Relaxed surfaces of BaTbCuSeS2 (Pnma)

Miller indices refer to the conventional cell with roughly a = 10.3 Å, b = 4.1 Å, c = 13.8 Å. A slab's termination, or an adsorbate's site, needn't be the most stable one. Unless it was free, the lattice is the bulk crystal's, which may come from another functional.

A (101) slab (8 Ba, 8 Cu, 16 S, 8 Se and 8 Tb atoms), relaxed in r2SCAN:
48
Lattice="4.0661 0 0 0 17.1652 0 0 0 32.7348" pbc="T T F"
Cu 3.05 15.721 8.288
S 1.017 14.652 8.52
S 3.05 0.817 8.77
S 1.017 10.015 9.553
Ba 3.05 12.75 9.963
Se 1.017 6.241 10.084
Tb 3.05 8.26 10.13
Tb 1.017 16.875 10.139
Ba 3.05 3.669 10.342
S 1.017 1.905 11.838
Cu 1.017 10.05 11.854
Se 3.05 15.701 11.929
Cu 3.05 0.882 12.627
Se 1.017 12.377 12.576
S 3.05 8.968 12.677
Se 3.05 4.717 13.71
Tb 3.05 11.269 14.229
Tb 1.017 2.758 14.383
Ba 1.017 7.213 14.386
Ba 1.017 15.584 14.462
S 3.05 0.98 14.953
S 1.017 10.227 15.825
S 3.05 13.488 15.787
Cu 3.05 4.716 16.185
Cu 1.017 12.449 16.549
S 1.017 3.677 16.948
S 3.05 6.938 16.91
S 1.017 16.185 17.782
Ba 3.05 1.582 18.272
Ba 3.05 9.952 18.349
Tb 3.05 14.407 18.352
Tb 1.017 5.896 18.506
Se 1.017 12.448 19.025
S 1.017 8.197 20.058
Cu 1.017 16.284 20.108
Se 3.05 4.788 20.159
Se 1.017 1.464 20.806
Cu 3.05 7.115 20.88
S 3.05 15.26 20.897
Ba 1.017 13.496 22.393
Tb 3.05 0.29 22.596
Tb 1.017 8.905 22.605
Se 3.05 10.925 22.651
Ba 1.017 4.415 22.772
S 3.05 7.15 23.182
S 1.017 16.348 23.965
S 3.05 2.513 24.215
Cu 1.017 1.444 24.446

A (012) slab (12 Ba, 12 Cu, 24 S, 12 Se and 12 Tb atoms), relaxed in r2SCAN with the first 29 atoms held:
72
Lattice="10.3356 0 0 0 15.9359 0 0 0 26.665" pbc="T T F"
Tb 0.011 12.475 11.329
Tb 5.179 12.466 11.324
Ba 7.631 8.606 11.397
Cu 7.702 4.867 11.542
S 2.593 13.221 11.771
Se 0.675 9.797 12.104
S 5.804 6.032 12.234
S 4.532 9.903 12.167
Se 9.661 6.139 12.297
S 7.743 2.715 12.629
Cu 2.634 11.069 12.858
Ba 2.705 7.33 13.004
Tb 5.157 3.47 13.077
Tb 10.325 3.461 13.072
Ba 7.873 15.536 13.145
Cu 7.801 11.798 13.291
S 2.575 4.216 13.52
Se 4.493 0.791 13.852
S 0.636 0.898 13.915
S 9.699 12.963 13.982
Se 5.842 13.07 14.046
S 7.761 9.645 14.378
Cu 2.534 2.063 14.607
Tb 0.011 10.4 14.826
Tb 5.179 10.391 14.82
Ba 2.463 14.261 14.752
Ba 7.631 6.531 14.894
Cu 7.702 2.792 15.039
S 2.593 11.146 15.268
Ba 7.538 10.641 8.1
Cu 7.677 6.849 8.596
Se 9.661 8.088 8.616
Se 0.575 11.818 8.654
S 5.785 8.014 8.758
S 4.61 11.723 8.81
S 7.728 4.675 9.159
Ba 2.635 9.335 9.241
Cu 2.641 12.496 9.58
Ba 7.865 1.609 9.746
Tb 5.175 5.578 9.719
Tb 10.275 5.571 9.701
S 2.561 6.214 10.041
Se 4.521 2.861 10.335
Cu 7.82 13.885 10.385
S 0.569 2.972 10.45
Se 5.845 15.152 10.508
S 9.696 15.092 10.634
Ba 2.426 0.376 10.965
Cu 2.521 4.083 11.019
S 7.766 11.679 10.954
S 5.738 3.941 15.732
Se 0.669 7.676 15.681
S 4.521 7.804 15.741
Se 9.705 4.046 15.859
S 7.743 0.716 16.173
Tb 0.019 1.314 16.413
Tb 5.126 1.33 16.425
Ba 2.674 5.022 16.381
Cu 2.618 9.003 16.417
Ba 7.894 13.549 16.682
Cu 7.786 9.797 16.85
S 2.568 2.129 17.052
S 0.594 14.761 17.422
S 9.735 10.965 17.482
Se 5.801 11.091 17.601
Se 4.559 14.729 17.602
Cu 2.517 15.883 17.593
S 7.748 7.749 18.042
Tb 5.201 8.559 18.122
Tb 10.305 8.56 18.121
Ba 2.504 12.234 18.14
S 2.582 8.95 18.806

A (100) slab (4 Ba, 4 Cu, 8 S, 4 Se and 4 Tb atoms), relaxed in r2SCAN:
24
Lattice="4.0661 0 0 0 13.7048 0 0 0 27.4079" pbc="T T F"
S 3.05 1.483 8.379
Tb 1.017 3.133 8.795
Se 3.05 5.193 9.205
S 3.05 9.295 10.855
Ba 3.05 0.313 11.195
Ba 1.017 6.873 11.166
Cu 1.017 10.246 11.179
Cu 3.05 3.924 11.302
S 1.017 2.618 11.387
Se 1.017 12.078 12.793
S 3.05 5.277 13.179
Tb 3.05 10.117 13.471
Tb 1.017 3.588 13.937
S 1.017 8.428 14.229
Se 3.05 1.627 14.615
S 3.05 11.086 16.021
Cu 1.017 9.781 16.106
Cu 3.05 3.459 16.229
Ba 3.05 6.831 16.242
Ba 1.017 13.391 16.213
S 1.017 4.41 16.553
Se 1.017 8.512 18.203
Tb 3.05 10.572 18.613
S 1.017 12.222 19.029

A (213) slab (16 Ba, 16 Cu, 32 S, 16 Se and 16 Tb atoms), relaxed in r2SCAN:
96
Lattice="13.1513 0 0 -5.6085 16.7249 0 0 0 27.7717" pbc="T T F"
Se 0.408 16.147 7.896
S 9.822 7.71 8.007
S 8.934 2.071 9.132
Ba 10.447 4.845 9.078
Cu -1.55 8.521 9.088
Cu 7.897 0.053 9.206
S -0.444 10.477 9.158
Ba 1.118 13.224 9.2
Se -0.333 2.584 9.811
Se -0.071 6.589 9.821
Tb 8.385 8.298 10.004
S 3.326 10.964 9.975
S 3.635 15.021 9.956
Tb -1.084 16.693 10.03
Tb 10.835 0.533 10.078
Tb 1.468 8.948 10.091
Cu 0.827 0.717 10.596
Cu 4.5 9.168 10.552
Ba 5.865 12.813 10.594
Se -1.971 14.215 10.566
Ba 2.253 4.405 10.661
S 7.48 5.959 10.658
S 3.567 7.157 10.75
S 7.31 15.49 10.774
Se 6.496 9.661 11.71
S 2.689 1.175 11.751
Ba 7.768 3.013 11.786
S 6.321 0.148 11.881
S 10.146 8.501 11.894
Ba -1.486 11.306 11.918
Cu 8.939 6.502 12.391
Cu -0.439 14.843 12.397
Se 10.532 4.652 12.457
Tb 5.633 6.895 12.496
Tb -0.904 6.914 12.551
S 1.1 13.125 12.555
Tb -3.793 15.271 12.551
Tb 2.816 15.267 12.558
Se 10.216 0.82 12.741
S 0.837 9.098 12.665
Cu 2.376 7.326 12.808
Cu 6.189 15.643 12.868
S 4.9 4.301 13.148
Se 8.643 12.55 13.116
Ba -0.027 2.393 13.332
Ba 3.588 10.835 13.254
S 1.172 5.325 13.378
S 4.908 13.691 13.381
Ba 5.056 1.27 14.44
S 7.664 6.698 14.39
S -1.752 15.063 14.394
Ba 8.983 9.553 14.518
S 7.672 16.087 14.624
Se 3.928 7.838 14.656
Cu 6.382 4.745 14.904
Se 7.963 2.843 15.031
Cu -2.956 13.062 14.964
S -1.417 11.29 15.107
Tb 3.213 5.117 15.221
Tb 9.756 5.121 15.213
S -1.68 7.263 15.217
Tb 0.324 13.475 15.221
Tb 6.939 13.493 15.276
Se 2.04 15.736 15.314
Cu -0.141 5.545 15.375
Cu 3.633 13.886 15.38
S 11.859 3.515 15.891
Ba 0.906 9.082 15.854
S 2.425 11.887 15.877
Ba 10.411 0.651 15.985
S 2.34 2.488 16.021
Se 6.076 10.728 16.061
S 5.261 4.898 16.998
S -4.147 13.231 17.022
S 5.091 14.429 17.114
Ba -2.833 15.983 17.111
Cu 4.202 2.946 17.176
Se 1.391 6.174 17.206
Ba 6.707 7.575 17.177
Cu 8.072 11.221 17.22
Tb 7.344 3.131 17.694
Tb 0.504 3.695 17.742
Tb -2.048 11.44 17.681
S 8.936 5.367 17.816
S 9.246 9.424 17.797
Tb 4.186 12.091 17.768
Se 5.362 1.079 17.961
Se -0.509 13.8 17.951
S 9.246 1.592 18.64
Cu 10.283 3.61 18.566
Ba -1.698 7.164 18.572
S -0.136 9.911 18.614
Cu 0.97 11.867 18.684
Ba 2.124 15.544 18.694
S 2.75 12.679 19.765
Se -0.988 4.241 19.876

A (001) slab (8 Ba, 8 Cu, 16 S, 8 Se and 8 Tb atoms), relaxed in r2SCAN:
48
Lattice="8.1321 0 0 0 10.3356 0 0 0 29.7815" pbc="T T F"
Ba 5.184 2.714 8.421
Ba 3.074 7.712 8.699
Se 3.075 0.583 9.466
Se 7.131 0.582 9.524
S 3.11 4.651 9.644
S 7.1 4.598 9.723
Cu 7.617 2.616 10.655
S 1.007 7.769 10.688
S 5.141 7.767 10.696
Cu 3.015 2.656 10.945
Tb 1.016 5.191 11.438
Tb 1.02 0.005 11.451
Tb 5.106 5.208 11.547
Tb 5.102 10.332 11.51
Cu 3.085 7.807 11.983
Cu 7.136 7.812 11.979
S 1.08 2.593 12.266
S 4.988 2.588 12.27
S 3.057 9.73 13.278
S 7.138 9.74 13.274
Se 3.042 5.836 13.419
Se 7.153 5.833 13.418
Ba 3.033 2.443 14.732
Ba 7.098 2.469 14.681
Ba 1.033 7.893 15.05
Ba 5.101 7.866 15.1
Se 1.024 4.499 16.363
Se 5.046 4.503 16.363
S 1.009 0.605 16.504
S 5.06 0.596 16.507
S 2.986 7.742 17.516
S 7.21 7.748 17.512
Cu 0.981 2.528 17.798
Cu 5.063 2.524 17.803
Tb 7.092 5.128 18.234
Tb 7.096 0.004 18.271
Tb 3.05 5.145 18.343
Tb 3.046 10.331 18.33
Cu 1.051 7.68 18.837
S 3.059 2.567 19.093
S 7.057 2.569 19.085
Cu 4.581 7.719 19.127
S 0.956 5.685 20.137
S 5.099 5.737 20.058
Se 0.991 9.752 20.316
Se 5.068 9.754 20.258
Ba 0.992 2.624 21.083
Ba 7.014 7.621 21.36
